Relaxed structures from a DFT study of the Ge vacancy at the 30° Shockley partial in Ge (Fd-3m)

They can include metastable forms and reference structures, such as a clean host or a free molecule. Learned potentials proposed many of the starting structures, and made any amorphous part.

The defect in the perfect supercell (Ge575), relaxed in r2SCAN:
575
Lattice="20.8635 -19.6703 0 20.8635 19.6703 0 0 0 16.0607" pbc="T T T"
Ge 23.177 -16.394 0
Ge 23.179 -13.935 0.003
Ge 18.544 -13.115 -0.001
Ge 25.497 -13.116 0.007
Ge 18.546 -10.655 0.001
Ge 25.496 -10.658 0.012
Ge 13.909 -9.835 -0.002
Ge 20.865 -9.833 0.005
Ge 27.812 -9.841 0.016
Ge 13.911 -7.376 0
Ge 20.871 -7.373 0.005
Ge 27.834 -7.384 0.008
Ge 16.231 -6.554 0.003
Ge 23.192 -6.556 0.006
Ge 30.156 -6.574 0.009
Ge 16.23 -4.095 0.004
Ge 23.189 -4.098 0.005
Ge 11.589 -3.277 0.001
Ge 18.548 -3.273 0.004
Ge 25.509 -3.282 0.001
Ge 11.589 -0.818 0.004
Ge 18.546 -0.812 0.005
Ge 25.505 -0.823 0.002
Ge 6.948 -0.003 0.001
Ge 13.908 0.003 0.007
Ge 20.865 0.004 0.004
Ge 6.95 2.456 0.004
Ge 13.907 2.463 0.011
Ge 20.861 2.463 0.002
Ge 9.268 3.277 0.009
Ge 16.221 3.291 0.006
Ge 23.181 3.28 0
Ge 9.27 5.735 0.012
Ge 16.215 5.755 0.007
Ge 11.585 6.561 0.018
Ge 11.593 9.019 0.01
Ge 13.919 9.83 0.039
Ge 19.702 -16.393 2.003
Ge 19.704 -13.934 2.007
Ge 26.658 -13.935 2.015
Ge 15.068 -13.116 2.003
Ge 22.021 -13.113 2.01
Ge 15.069 -10.655 2.006
Ge 22.023 -10.654 2.014
Ge 28.98 -10.656 2.021
Ge 17.388 -9.833 2.009
Ge 24.34 -9.836 2.018
Ge 10.429 -7.378 2.004
Ge 17.393 -7.373 2.012
Ge 24.351 -7.378 2.016
Ge 31.299 -7.384 2.027
Ge 12.748 -6.556 2.007
Ge 19.713 -6.551 2.015
Ge 26.671 -6.561 2.016
Ge 33.613 -6.573 2
Ge 5.788 -4.101 2
Ge 12.749 -4.097 2.009
Ge 19.708 -4.091 2.014
Ge 26.671 -4.104 2.009
Ge 33.618 -4.118 1.985
Ge 8.108 -3.28 2.005
Ge 15.068 -3.276 2.011
Ge 22.029 -3.276 2.013
Ge 28.992 -3.29 2.003
Ge 35.933 -3.291 1.981
Ge 1.154 -0.822 2
Ge 8.11 -0.822 2.008
Ge 15.067 -0.816 2.015
Ge 22.025 -0.817 2.012
Ge 28.986 -0.832 2.003
Ge 35.931 -0.831 1.991
Ge 3.472 -0.001 2.004
Ge 10.428 -0.001 2.012
Ge 17.384 0.008 2.013
Ge 24.345 -0.001 2.01
Ge 31.31 -0.034 1.982
Ge 38.247 -0.005 1.995
Ge 31.304 2.435 1.991
Ge 3.475 2.457 2.007
Ge 10.429 2.458 2.016
Ge 17.382 2.469 2.015
Ge 24.34 2.458 2.009
Ge 38.249 2.454 2
Ge 5.792 3.277 2.011
Ge 12.746 3.28 2.019
Ge 19.701 3.286 2.01
Ge 26.66 3.274 2.005
Ge 33.616 3.27 1.997
Ge 12.746 5.738 2.022
Ge 19.696 5.746 2.005
Ge 26.657 5.733 2.005
Ge 33.614 5.731 2.001
Ge 8.112 6.556 2.019
Ge 15.065 6.554 2.029
Ge 22.015 6.561 2.004
Ge 28.976 6.55 2.003
Ge 15.063 9.007 2.041
Ge 22.011 9.02 1.999
Ge 28.974 9.011 2.003
Ge 10.436 9.828 2.022
Ge 17.377 9.835 2.007
Ge 24.331 9.835 1.999
Ge 31.292 9.833 2.003
Ge 17.371 12.292 1.968
Ge 24.317 12.293 1.985
Ge 19.688 13.111 1.984
Ge 26.642 13.111 1.993
Ge 19.695 15.57 1.988
Ge 22.013 16.39 1.996
Ge 20.863 -17.211 4.011
Ge 23.181 -16.391 4.015
Ge 16.229 -13.933 4.011
Ge 23.183 -13.932 4.018
Ge 18.547 -13.111 4.014
Ge 25.501 -13.113 4.022
Ge 11.59 -10.657 4.01
Ge 18.547 -10.652 4.018
Ge 25.505 -10.654 4.025
Ge 13.908 -9.835 4.013
Ge 20.866 -9.831 4.021
Ge 27.824 -9.838 4.03
Ge 13.909 -7.375 4.015
Ge 20.876 -7.373 4.025
Ge 27.829 -7.38 4.03
Ge 9.263 -6.559 4.009
Ge 16.229 -6.554 4.018
Ge 23.201 -6.555 4.029
Ge 30.145 -6.563 4.037
Ge 9.269 -4.1 4.013
Ge 16.229 -4.093 4.02
Ge 23.192 -4.098 4.021
Ge 30.147 -4.106 4.017
Ge 37.088 -4.1 3.995
Ge 4.632 -3.279 4.009
Ge 11.588 -3.278 4.016
Ge 18.546 -3.268 4.022
Ge 25.513 -3.283 4.019
Ge 32.463 -3.285 3.996
Ge 4.635 -0.82 4.011
Ge 11.589 -0.82 4.02
Ge 18.543 -0.806 4.025
Ge 25.508 -0.824 4.017
Ge 32.461 -0.829 4.003
Ge 39.407 -0.822 4.003
Ge -0.003 0 4.007
Ge 6.952 0.001 4.016
Ge 13.907 0.003 4.022
Ge 20.864 0.006 4.02
Ge 27.828 -0.01 4.014
Ge 34.777 -0.005 4
Ge 6.954 2.459 4.019
Ge 13.906 2.462 4.027
Ge 20.859 2.466 4.019
Ge 27.822 2.45 4.012
Ge 34.775 2.454 4.006
Ge 9.271 3.281 4.023
Ge 16.224 3.283 4.029
Ge 23.18 3.281 4.016
Ge 30.143 3.26 4.004
Ge 37.091 3.278 4.008
Ge 9.274 5.74 4.026
Ge 16.224 5.74 4.035
Ge 23.174 5.741 4.014
Ge 30.139 5.724 4.007
Ge 11.592 6.56 4.031
Ge 18.541 6.561 4.018
Ge 25.495 6.556 4.012
Ge 32.454 6.553 4.008
Ge 11.592 9.019 4.035
Ge 18.54 9.019 4.014
Ge 25.491 9.015 4.01
Ge 13.911 9.836 4.045
Ge 20.857 9.837 4.01
Ge 27.811 9.831 4.01
Ge 13.912 12.292 4.016
Ge 20.86 12.295 3.993
Ge 27.806 12.29 4.005
Ge 16.227 13.111 3.982
Ge 23.175 13.114 4
Ge 23.177 15.573 4.003
Ge 18.542 16.39 3.999
Ge 19.706 -16.389 6.018
Ge 19.708 -13.93 6.022
Ge 26.664 -13.93 6.029
Ge 15.068 -13.113 6.018
Ge 22.026 -13.109 6.026
Ge 15.068 -10.654 6.021
Ge 22.029 -10.651 6.029
Ge 28.988 -10.65 6.039
Ge 17.387 -9.832 6.024
Ge 24.35 -9.833 6.033
Ge 10.427 -7.378 6.018
Ge 17.39 -7.373 6.026
Ge 24.367 -7.375 6.042
Ge 31.317 -7.375 6.048
Ge 12.746 -6.556 6.022
Ge 19.709 -6.551 6.028
Ge 33.629 -6.551 6.032
Ge 5.792 -4.099 6.016
Ge 12.749 -4.096 6.025
Ge 19.709 -4.092 6.028
Ge 26.674 -4.102 6.031
Ge 33.623 -4.099 6.007
Ge 8.111 -3.278 6.021
Ge 15.067 -3.274 6.028
Ge 22.029 -3.276 6.028
Ge 28.994 -3.289 6.03
Ge 35.941 -3.28 6.008
Ge 1.159 -0.817 6.015
Ge 8.112 -0.819 6.024
Ge 15.066 -0.813 6.031
Ge 22.026 -0.817 6.026
Ge 28.988 -0.829 6.025
Ge 35.935 -0.822 6.009
Ge 3.477 0.003 6.019
Ge 10.43 0.003 6.027
Ge 17.382 0.015 6.037
Ge 24.346 -0.001 6.024
Ge 31.305 -0.012 6.017
Ge 38.251 0.002 6.011
Ge 31.3 2.449 6.018
Ge 3.479 2.461 6.022
Ge 10.432 2.463 6.031
Ge 17.378 2.48 6.044
Ge 24.342 2.458 6.023
Ge 38.252 2.46 6.015
Ge 5.796 3.282 6.026
Ge 12.748 3.287 6.034
Ge 19.701 3.287 6.03
Ge 26.662 3.273 6.02
Ge 33.615 3.278 6.012
Ge 12.749 5.746 6.041
Ge 19.696 5.745 6.03
Ge 26.657 5.733 6.019
Ge 33.614 5.737 6.016
Ge 28.978 6.547 6.016
Ge 8.118 6.561 6.035
Ge 15.065 6.571 6.044
Ge 22.015 6.561 6.025
Ge 22.011 9.019 6.023
Ge 28.975 9.008 6.017
Ge 10.444 9.837 6.048
Ge 17.383 9.843 6.021
Ge 24.332 9.835 6.019
Ge 31.292 9.832 6.019
Ge 17.394 12.3 5.985
Ge 24.331 12.293 6.013
Ge 19.706 13.117 5.999
Ge 26.651 13.112 6.016
Ge 19.703 15.575 6.007
Ge 22.02 16.394 6.011
Ge 26.697 -6.559 6.051
Ge 15.065 9.029 6.058
Ge 20.866 -17.207 8.026
Ge 23.184 -16.387 8.03
Ge 16.229 -13.931 8.026
Ge 23.188 -13.928 8.033
Ge 18.547 -13.11 8.029
Ge 25.508 -13.107 8.038
Ge 11.589 -10.657 8.027
Ge 18.547 -10.652 8.031
Ge 25.513 -10.648 8.042
Ge 13.907 -9.835 8.029
Ge 20.866 -9.831 8.034
Ge 27.836 -9.83 8.05
Ge 13.908 -7.376 8.03
Ge 20.871 -7.373 8.036
Ge 9.268 -6.557 8.027
Ge 16.227 -6.554 8.033
Ge 23.192 -6.555 8.039
Ge 9.271 -4.097 8.028
Ge 16.229 -4.094 8.034
Ge 23.19 -4.097 8.036
Ge 30.163 -4.109 8.041
Ge 37.089 -4.102 8.02
Ge 4.634 -3.277 8.024
Ge 11.59 -3.275 8.032
Ge 18.547 -3.273 8.036
Ge 25.511 -3.282 8.037
Ge 32.479 -3.297 8.026
Ge 4.635 -0.818 8.027
Ge 11.59 -0.814 8.035
Ge 18.546 -0.813 8.038
Ge 25.506 -0.823 8.033
Ge 32.468 -0.835 8.027
Ge 39.411 -0.817 8.018
Ge 0.001 0.004 8.021
Ge 6.954 0.003 8.031
Ge 13.908 0.009 8.039
Ge 20.866 0.004 8.035
Ge 27.826 -0.007 8.032
Ge 34.777 0.006 8.014
Ge 6.956 2.463 8.034
Ge 13.906 2.472 8.043
Ge 20.862 2.464 8.036
Ge 27.821 2.452 8.029
Ge 34.774 2.463 8.019
Ge 9.274 3.286 8.038
Ge 23.182 3.279 8.031
Ge 30.14 3.268 8.027
Ge 37.092 3.281 8.022
Ge 9.279 5.746 8.043
Ge 23.178 5.738 8.031
Ge 30.137 5.729 8.027
Ge 11.594 6.576 8.048
Ge 18.535 6.572 8.039
Ge 25.497 6.555 8.027
Ge 32.454 6.554 8.025
Ge 18.525 9.03 8.041
Ge 25.495 9.014 8.027
Ge 20.847 9.842 8.031
Ge 27.814 9.831 8.025
Ge 20.847 12.298 8.019
Ge 27.813 12.291 8.024
Ge 16.241 13.104 7.988
Ge 23.169 13.115 8.021
Ge 23.178 15.573 8.019
Ge 18.54 16.395 8.012
Ge 27.882 -7.374 8.068
Ge 30.233 -6.564 8.099
Ge 16.215 3.314 8.057
Ge 16.206 5.789 8.073
Ge 11.607 9.036 8.063
Ge 13.921 9.873 8.071
Ge 13.91 12.334 8.073
Ge 19.707 -16.387 10.033
Ge 19.707 -13.929 10.037
Ge 26.668 -13.924 10.046
Ge 15.068 -13.115 10.034
Ge 22.025 -13.11 10.04
Ge 15.068 -10.655 10.037
Ge 22.027 -10.651 10.042
Ge 17.387 -9.833 10.039
Ge 24.347 -9.833 10.046
Ge 10.43 -7.377 10.035
Ge 17.389 -7.374 10.04
Ge 24.357 -7.376 10.046
Ge 12.748 -6.556 10.038
Ge 19.708 -6.553 10.043
Ge 33.648 -4.154 10.026
Ge 5.792 -4.098 10.032
Ge 12.75 -4.096 10.039
Ge 19.709 -4.094 10.043
Ge 26.675 -4.102 10.044
Ge 8.112 -3.277 10.036
Ge 15.068 -3.275 10.042
Ge 22.028 -3.277 10.043
Ge 28.997 -3.291 10.047
Ge 35.932 -3.252 10.023
Ge 1.157 -0.816 10.03
Ge 8.113 -0.816 10.039
Ge 15.068 -0.814 10.044
Ge 22.026 -0.818 10.042
Ge 28.987 -0.832 10.038
Ge 35.939 -0.803 10.017
Ge 3.477 0.004 10.034
Ge 10.432 0.007 10.043
Ge 17.384 0.01 10.045
Ge 24.345 -0.001 10.04
Ge 31.307 -0.02 10.036
Ge 38.254 0.009 10.024
Ge 31.301 2.444 10.035
Ge 3.479 2.464 10.038
Ge 10.433 2.47 10.047
Ge 17.383 2.473 10.048
Ge 24.342 2.458 10.039
Ge 38.254 2.465 10.029
Ge 5.799 3.285 10.042
Ge 19.702 3.288 10.043
Ge 26.661 3.274 10.037
Ge 33.615 3.273 10.03
Ge 19.696 5.747 10.044
Ge 26.658 5.734 10.036
Ge 33.614 5.734 10.033
Ge 22.016 6.561 10.038
Ge 28.977 6.551 10.034
Ge 22.012 9.02 10.037
Ge 28.975 9.011 10.034
Ge 24.332 9.835 10.033
Ge 31.293 9.833 10.035
Ge 17.354 9.87 10.041
Ge 17.345 12.328 10.04
Ge 24.328 12.294 10.03
Ge 19.681 13.124 10.025
Ge 26.651 13.112 10.032
Ge 19.701 15.577 10.019
Ge 22.021 16.397 10.025
Ge 29.001 -10.638 10.058
Ge 31.486 -7.355 10.123
Ge 26.681 -6.561 10.051
Ge 12.75 3.296 10.051
Ge 12.749 5.764 10.06
Ge 8.125 6.571 10.051
Ge 15.04 6.648 10.092
Ge 10.464 9.858 10.082
Ge 15 9.156 10.163
Ge 33.933 -6.612 10.292
Ge 15.86 13.049 11.891
Ge 20.859 -17.216 12.041
Ge 23.178 -16.394 12.045
Ge 16.228 -13.934 12.042
Ge 23.181 -13.933 12.048
Ge 18.546 -13.113 12.044
Ge 11.59 -10.657 12.042
Ge 18.547 -10.653 12.047
Ge 13.908 -9.836 12.044
Ge 20.865 -9.833 12.05
Ge 13.91 -7.375 12.045
Ge 20.871 -7.373 12.05
Ge 9.269 -6.558 12.043
Ge 16.229 -6.554 12.048
Ge 37.067 -4.157 12.003
Ge 9.271 -4.098 12.044
Ge 16.229 -4.094 12.049
Ge 30.166 -4.12 12.047
Ge 4.632 -3.278 12.039
Ge 11.59 -3.277 12.047
Ge 25.51 -3.282 12.049
Ge 32.493 -3.321 12.031
Ge 32.469 -0.851 12.041
Ge 4.633 -0.818 12.042
Ge 11.59 -0.816 12.05
Ge 25.506 -0.824 12.047
Ge 39.395 -0.834 12.03
Ge 6.954 0.003 12.046
Ge 20.865 0.004 12.049
Ge 27.826 -0.008 12.044
Ge 34.776 -0.008 12.032
Ge 6.956 2.465 12.05
Ge 20.862 2.464 12.049
Ge 27.821 2.452 12.044
Ge 34.774 2.453 12.038
Ge 23.181 3.28 12.046
Ge 30.14 3.267 12.041
Ge 37.091 3.275 12.039
Ge 23.177 5.74 12.045
Ge 30.138 5.729 12.042
Ge 18.536 6.576 12.049
Ge 25.497 6.556 12.043
Ge 32.454 6.553 12.041
Ge 18.517 9.036 12.044
Ge 25.494 9.015 12.041
Ge 20.842 9.839 12.04
Ge 27.814 9.832 12.041
Ge 20.835 12.298 12.029
Ge 27.813 12.292 12.04
Ge 23.163 13.114 12.036
Ge 23.173 15.572 12.035
Ge 18.524 16.371 12.02
Ge 20.853 19.663 12.037
Ge 25.501 -13.114 12.052
Ge 25.504 -10.654 12.054
Ge 27.825 -9.837 12.061
Ge 27.852 -7.379 12.053
Ge 23.192 -6.556 12.052
Ge 30.188 -6.582 12.069
Ge 23.19 -4.098 12.05
Ge 18.547 -3.272 12.05
Ge 18.546 -0.812 12.051
Ge 13.908 0.006 12.052
Ge 13.907 2.468 12.056
Ge 9.276 3.29 12.054
Ge 16.221 3.296 12.054
Ge 9.281 5.755 12.06
Ge 16.215 5.764 12.059
Ge 11.603 6.583 12.071
Ge 11.634 9.058 12.089
Ge 13.847 10.191 12.184
Ge 33.769 -6.838 13.789
Ge 17.223 12.311 13.922
Ge 19.7 -16.398 14.049
Ge 15.068 -13.115 14.049
Ge 10.43 -9.837 14.05
Ge 33.654 -4.285 13.978
Ge 5.79 -4.099 14.047
Ge 28.995 -3.293 14.047
Ge 35.919 -3.32 14.009
Ge 1.147 -0.826 14.044
Ge 35.925 -0.85 14.034
Ge 3.468 -0.006 14.049
Ge 31.306 -0.021 14.042
Ge 38.24 -0.017 14.039
Ge 31.301 2.444 14.047
Ge 38.245 2.447 14.045
Ge 33.615 3.272 14.045
Ge 33.614 5.733 14.048
Ge 28.977 6.551 14.049
Ge 22.01 9.02 14.046
Ge 28.976 9.011 14.049
Ge 15.021 9.05 14.047
Ge 24.33 9.834 14.047
Ge 17.342 9.855 14.046
Ge 24.327 12.293 14.041
Ge 19.602 13.108 13.994
Ge 26.649 13.112 14.046
Ge 19.678 15.563 14.03
Ge 22.005 16.384 14.039
Ge 19.703 -13.936 14.052
Ge 26.653 -13.94 14.061
Ge 22.021 -13.114 14.056
Ge 15.069 -10.655 14.052
Ge 22.024 -10.654 14.057
Ge 28.964 -10.667 14.074
Ge 17.387 -9.834 14.054
Ge 24.344 -9.835 14.061
Ge 31.269 -9.839 14.07
Ge 10.431 -7.377 14.05
Ge 17.39 -7.374 14.056
Ge 24.355 -7.377 14.058
Ge 31.362 -7.384 14.077
Ge 12.75 -6.556 14.053
Ge 19.709 -6.553 14.057
Ge 26.679 -6.562 14.059
Ge 12.75 -4.096 14.055
Ge 19.709 -4.094 14.058
Ge 26.673 -4.103 14.056
Ge 8.11 -3.279 14.051
Ge 15.069 -3.275 14.057
Ge 22.028 -3.277 14.057
Ge 8.11 -0.82 14.054
Ge 15.068 -0.814 14.059
Ge 22.026 -0.818 14.057
Ge 28.986 -0.833 14.05
Ge 10.429 0.001 14.057
Ge 17.385 0.01 14.058
Ge 24.345 -0.001 14.054
Ge 3.471 2.454 14.053
Ge 10.428 2.461 14.061
Ge 17.382 2.472 14.06
Ge 24.341 2.458 14.054
Ge 5.789 3.273 14.057
Ge 12.746 3.279 14.065
Ge 19.702 3.287 14.056
Ge 26.661 3.274 14.051
Ge 12.744 5.74 14.071
Ge 19.696 5.746 14.053
Ge 26.658 5.734 14.05
Ge 8.106 6.55 14.066
Ge 15.048 6.578 14.061
Ge 22.016 6.561 14.052
Ge 37.076 -4.12 16.028
Ge 32.492 -3.364 15.995
Ge 32.473 -0.879 16.027
Ge 39.402 -0.829 16.048
Ge 34.774 -0.019 16.041
Ge 34.772 2.446 16.049
Ge 18.524 9.031 16.048
Ge 20.844 9.84 16.05
Ge 13.863 12.286 16.015
Ge 20.804 12.296 16.015
Ge 16.189 13.089 16.017
Ge 23.142 13.112 16.032
Ge 23.167 15.569 16.047
Ge 18.527 16.382 16.043
Ge 20.86 -17.216 16.056
Ge 16.227 -13.938 16.056
Ge 11.591 -10.657 16.057
Ge 9.268 -6.558 16.056
Ge 9.27 -4.098 16.059
Ge 30.155 -4.119 16.054
Ge 4.626 -3.282 16.053
Ge 4.629 -0.823 16.057
Ge 27.825 -0.008 16.057
Ge 27.82 2.452 16.058
Ge 30.14 3.268 16.053
Ge 37.089 3.27 16.052
Ge 23.177 5.739 16.058
Ge 30.138 5.729 16.056
Ge 18.533 6.57 16.058
Ge 25.496 6.555 16.057
Ge 32.454 6.553 16.056
Ge 25.494 9.014 16.054
Ge 27.813 9.831 16.055
Ge 27.812 12.291 16.053
Ge 20.856 19.665 16.053
